Relaxed surfaces of Ga2S3 (Imm2)

Miller indices refer to the conventional cell with roughly a = 3.7 Å, b = 11.1 Å, c = 5.4 Å. A slab's termination, or an adsorbate's site, needn't be the most stable one. Unless it was free, the lattice is the bulk crystal's, which may come from another functional.

A (100) slab (12 Ga and 18 S atoms), relaxed in r2SCAN:
30
Lattice="5.365 0 0 0 11.1362 0 0 0 23.1309" pbc="T T F"
S 4.92 5.568 6.026
S 3.931 2.075 6.827
S 3.931 9.061 6.827
Ga 5.146 3.811 7.31
Ga 5.146 7.325 7.31
S 1.387 0 8.731
Ga 2.723 1.758 8.68
Ga 2.723 9.378 8.68
S 1.407 3.731 8.888
S 1.407 7.405 8.888
S 4.047 5.568 10.403
S 4.059 1.84 10.615
S 4.059 9.296 10.615
Ga 5.337 3.776 10.707
Ga 5.337 7.36 10.707
Ga 2.654 1.792 12.424
Ga 2.654 9.344 12.424
S 1.377 3.728 12.516
S 1.377 7.408 12.516
S 1.365 0 12.728
S 4.09 1.837 14.243
S 4.09 9.299 14.243
S 4.069 5.568 14.4
Ga 0.04 3.81 14.451
Ga 0.04 7.326 14.451
Ga 2.464 1.757 15.821
Ga 2.464 9.379 15.821
S 1.249 3.493 16.304
S 1.249 7.643 16.304
S 2.237 0 17.105

A (110) slab (10 Ga and 15 S atoms), relaxed in r2SCAN:
25
Lattice="5.365 0 0 -2.6825 5.8636 0 0 0 30.2347" pbc="T T F"
S -1.276 3.152 6.948
S 1.474 0.832 7.785
Ga -0.284 4.763 8.021
Ga 2.79 2.423 8.6
S 1.458 4.234 9.399
S 4.101 1.825 10.461
Ga 0.034 3.627 11.126
S -1.292 5.35 11.542
Ga 2.696 1.156 12.162
S 1.429 2.979 12.841
S 4.094 0.611 13.938
Ga -0.007 2.444 14.581
S -1.315 4.135 15.117
Ga -0.007 5.826 15.653
S 1.411 1.795 16.296
S 1.429 5.291 17.393
Ga 0.014 1.251 18.073
S -1.292 2.92 18.693
Ga 0.034 4.643 19.109
S 1.418 0.581 19.774
S 1.458 4.036 20.835
Ga -2.575 5.847 21.634
Ga -0.284 3.507 22.213
S 4.156 1.574 22.449
S -1.276 5.117 23.287

A (130) slab (12 Ga and 18 S atoms), relaxed in r2SCAN:
30
Lattice="5.365 0 0 -2.6825 7.8367 0 0 0 29.4966" pbc="T T F"
S 3.936 1.121 8.048
S 1.359 4.22 8.096
S -1.316 6.563 8.188
Ga 2.296 2.383 8.65
Ga 2.77 5.32 9.454
Ga 0.162 7.578 9.467
S 1.516 1.366 10.636
S -1.242 3.919 10.826
S 1.518 6.554 10.991
Ga 2.733 2.601 12.084
Ga 0.037 5.288 12.191
S 4.101 1.316 13.434
S -1.297 6.581 13.4
S 1.421 3.919 13.466
Ga -0.001 7.808 14.686
Ga -0.001 2.691 14.81
S 1.421 6.581 16.03
S 1.419 1.346 16.063
S -1.297 3.918 16.096
Ga 0.037 5.212 17.305
Ga 0.05 0.061 17.413
S 1.518 3.945 18.506
S -1.242 6.581 18.67
S 4.198 1.296 18.86
Ga 0.162 2.921 20.029
Ga 2.77 5.179 20.043
Ga 4.979 0.279 20.847
S -1.316 3.936 21.308
S 1.254 1.542 21.448
S 1.359 6.28 21.4

A (010) slab (6 Ga and 9 S atoms), relaxed in r2SCAN:
15
Lattice="3.6764 0 0 0 5.365 0 0 0 28.7783" pbc="T T F"
S 0 3.87 6.354
Ga 1.838 3.027 7.264
S 1.838 1.424 8.778
Ga 1.838 2.639 10.608
S 0 4.071 10.674
S 1.838 1.388 12.551
Ga 0 5.333 12.615
S 0 4.027 14.389
S 1.838 1.388 16.228
Ga 0 5.333 16.164
S 0 4.071 18.104
Ga 1.838 2.639 18.17
S 1.838 1.424 20
Ga 1.838 3.027 21.514
S 0 3.87 22.425
